Relaxed structures: P63/mmc WSe2(0001) on P42/mnm MgF2(101)

8 cells of WSe2(0001) on 3 of MgF2(101), with [1-100] along [10-1]; the film is strained by +4.3% and −3.8% in the plane and +0.3% along its normal. The learned potential PET-MAD placed the film on the substrate, for up to three pairs of terminations. DFT then relaxed up to 6 Å on each side of the interface, with the rest of the substrate held and the rest of the film rigid, and the same atoms of each slab alone.

The strained slab of P63/mmc WSe2(0001) alone (64 Se and 32 W atoms), relaxed in r2SCAN+rVV10:
96
Lattice="0 5.495 0 -13.759 0 0 0 0 38.4" pbc="T T F"
Se -11.543 2.524 7.61
Se -8.103 2.524 7.61
Se -4.663 2.524 7.61
Se -1.224 2.524 7.61
Se -13.263 5.271 7.61
Se -9.823 5.271 7.61
Se -6.383 5.271 7.61
Se -2.944 5.271 7.61
W -11.543 0.659 9.27
W -8.103 0.659 9.27
W -4.663 0.659 9.27
W -1.224 0.659 9.27
W -13.263 3.407 9.271
W -9.823 3.407 9.27
W -6.383 3.407 9.27
W -2.943 3.407 9.271
Se -11.543 2.523 10.93
Se -8.103 2.524 10.93
Se -4.663 2.523 10.93
Se -1.224 2.523 10.93
Se -13.263 5.271 10.93
Se -9.823 5.271 10.93
Se -6.383 5.271 10.93
Se -2.943 5.271 10.93
Se -13.265 1.681 14.18
Se -9.826 1.681 14.18
Se -6.386 1.681 14.18
Se -2.946 1.681 14.18
Se -11.546 4.429 14.18
Se -8.106 4.429 14.18
Se -4.666 4.429 14.18
Se -1.226 4.429 14.18
W -11.546 0.797 15.845
W -8.106 0.797 15.845
W -4.666 0.797 15.845
W -1.226 0.797 15.845
W -13.266 3.544 15.845
W -9.826 3.544 15.845
W -6.386 3.544 15.845
W -2.946 3.544 15.845
Se -13.266 1.682 17.509
Se -9.826 1.682 17.509
Se -6.386 1.682 17.509
Se -2.946 1.682 17.509
Se -11.546 4.429 17.509
Se -8.106 4.429 17.509
Se -4.666 4.429 17.509
Se -1.227 4.429 17.509
Se -11.546 0.796 20.753
Se -8.106 0.796 20.753
Se -4.666 0.796 20.753
Se -1.227 0.796 20.753
Se -13.266 3.543 20.753
Se -9.826 3.543 20.753
Se -6.386 3.543 20.753
Se -2.946 3.543 20.753
W -13.266 1.68 22.417
W -9.826 1.68 22.417
W -6.386 1.68 22.417
W -2.947 1.68 22.417
W -11.546 4.427 22.417
W -8.106 4.427 22.417
W -4.667 4.427 22.417
W -1.227 4.427 22.417
Se -11.546 0.795 24.081
Se -8.107 0.795 24.081
Se -4.667 0.795 24.081
Se -1.227 0.795 24.081
Se -13.266 3.542 24.081
Se -9.826 3.542 24.081
Se -6.387 3.542 24.081
Se -2.947 3.542 24.081
Se -13.256 1.668 27.429
Se -9.817 1.668 27.429
Se -6.377 1.668 27.429
Se -2.937 1.668 27.429
Se -11.537 4.415 27.429
Se -8.097 4.415 27.429
Se -4.657 4.415 27.429
Se -1.217 4.415 27.429
W -11.537 0.785 29.087
W -8.097 0.785 29.087
W -4.657 0.785 29.087
W -1.217 0.785 29.087
W -13.257 3.533 29.087
W -9.817 3.533 29.087
W -6.377 3.533 29.087
W -2.937 3.533 29.087
Se -13.254 1.671 30.748
Se -9.814 1.671 30.748
Se -6.375 1.671 30.748
Se -2.935 1.671 30.748
Se -11.534 4.418 30.748
Se -8.094 4.418 30.748
Se -4.655 4.418 30.748
Se -1.215 4.418 30.748
